Relaxed structures: P-4m2 AlInP2(112) [zincblende (110)] on Pnma SrTa2O6(100)

1 cell of AlInP2(112) on 1 of SrTa2O6(100), with [1-10] along [001]; the film is strained by −0.9% and −5.0% in the plane and +1.8% along its normal. The learned potential PET-MAD placed the film on the substrate, for up to three pairs of terminations. DFT then relaxed up to 6 Å on each side of the interface, with the rest of the substrate held and the rest of the film rigid, and the same atoms of each slab alone.

The interface (9 Al, 9 In, 48 O, 18 P, 8 Sr and 16 Ta atoms), relaxed in r2SCAN+rVV10:
108
Lattice="5.6083 0 0 0 7.6219 0 0 0 53.76" pbc="T T F"
O 3.246 0.171 6.894
O 3.256 3.652 6.898
Sr 4.843 1.908 7.287
O 1.987 5.719 8.341
Ta 2.438 3.85 8.487
Ta 2.435 7.589 8.486
O 0.524 0.361 8.867
O 2.75 1.909 8.851
O 0.526 3.454 8.866
O 3.594 4.256 9.96
O 3.592 7.184 9.959
Ta 5.375 0.009 10.624
Ta 5.375 3.795 10.624
O 0.252 5.718 10.617
O 4.867 1.907 10.795
Sr 2.585 5.718 11.824
O 1.221 0.266 11.923
O 1.223 3.549 11.922
O 4.384 4.075 12.46
O 4.384 7.357 12.46
Sr 3.018 1.905 12.629
O 0.789 5.716 13.623
O 5.426 1.905 13.81
Ta 0.212 3.841 13.762
Ta 0.212 7.592 13.762
O 2.023 0.383 14.535
O 2.023 3.428 14.535
O 4.827 4.194 15.355
O 4.827 7.239 15.355
Ta 3.016 0.03 16.128
Ta 3.016 3.781 16.128
O 2.621 5.716 16.08
O 3.594 1.905 16.267
Sr 0.214 5.716 17.261
O 1.58 0.264 17.431
O 1.58 3.547 17.431
O 4.028 4.075 17.962
O 4.028 7.357 17.962
Sr 5.394 1.905 18.131
O 2.015 5.716 19.125
O 2.987 1.905 19.313
Ta 2.592 3.841 19.264
Ta 2.592 7.592 19.264
O 0.781 0.383 20.037
O 0.781 3.428 20.037
O 3.586 4.194 20.858
O 3.586 7.239 20.858
Ta 5.396 0.03 21.631
Ta 5.396 3.781 21.631
O 0.183 5.716 21.582
O 4.819 1.905 21.769
Sr 2.59 5.716 22.763
O 1.224 0.264 22.933
O 1.224 3.547 22.933
O 4.388 4.075 23.48
O 4.388 7.35 23.473
Sr 3.025 1.9 23.597
O 0.771 5.706 24.611
O 5.42 1.903 24.788
Ta 0.229 3.829 24.766
Ta 0.215 7.588 24.776
O 2.057 0.369 25.432
O 2.045 3.42 25.503
O 4.986 7.241 26.45
O 4.983 4.171 26.463
O 2.778 5.696 26.827
Ta 3.073 0.021 26.976
O 3.608 1.886 27.034
Ta 3.139 3.726 27.01
Sr 0.616 5.705 28.207
O 1.944 0.146 28.414
O 2.163 3.77 28.614
P 4.578 2.261 30.082
P 4.046 5.914 30.099
Al 2.942 3.875 30.287
In 2.907 0.477 30.446
P 1.412 3.972 32.096
Al 5.529 2.188 32.217
In 5.502 5.957 32.162
P 1.358 0.353 32.38
P 4.19 2.1 34.174
Al 2.768 0.254 34.287
In 2.705 4.095 34.259
P 4.235 6.056 34.35
P 1.401 0.179 36.213
In 5.524 2.168 36.312
Al 5.56 5.979 36.312
P 1.402 4.157 36.41
P 4.206 5.906 38.254
In 2.719 0.273 38.353
Al 2.756 4.085 38.353
P 4.206 2.262 38.451
P 1.401 4.011 40.296
Al 5.56 2.19 40.395
In 5.524 6 40.395
P 1.402 0.367 40.493
Al 2.791 0.3 42.397
P 4.256 2.119 42.372
In 2.73 4.085 42.406
P 4.222 6.078 42.554
P 1.383 0.223 44.311
Al 5.576 6.002 44.531
In 5.513 2.213 44.607
P 1.431 4.185 44.566
In 3.101 0.259 46.086
Al 3.207 4.144 46.075
P 4.502 5.938 46.637
P 4.274 2.279 46.852

The strained slab of P-4m2 AlInP2(112) [zincblende (110)] alone (9 Al, 9 In and 18 P atoms), relaxed in r2SCAN+rVV10:
36
Lattice="5.6083 0 0 0 7.6219 0 0 0 30.24" pbc="T T F"
P 4.315 5.875 6.608
P 4.545 2.246 6.816
In 3.143 0.288 7.345
Al 3.231 4.026 7.403
In 5.548 5.965 8.849
Al 5.599 2.156 8.929
P 1.456 3.98 8.909
P 1.43 0.326 9.14
P 4.262 2.082 10.917
Al 2.824 0.239 11.063
In 2.777 4.081 11.06
P 4.3 6.047 11.09
P 1.446 0.168 12.977
In 5.568 2.157 13.076
Al 5.604 5.969 13.076
P 1.446 4.146 13.174
P 4.25 5.896 15.018
In 2.763 0.262 15.117
Al 2.8 4.074 15.117
P 4.25 2.252 15.216
P 1.446 4.001 17.06
Al 5.604 2.179 17.159
In 5.568 5.989 17.159
P 1.446 0.357 17.257
P 4.3 2.108 19.136
Al 2.835 0.289 19.162
In 2.774 4.074 19.17
P 4.266 6.067 19.318
P 1.427 0.212 21.075
P 1.475 4.174 21.33
Al 0.011 5.991 21.295
In 5.557 2.202 21.372
In 3.145 0.248 22.85
Al 3.251 4.133 22.839
P 4.545 5.927 23.401
P 4.318 2.269 23.616
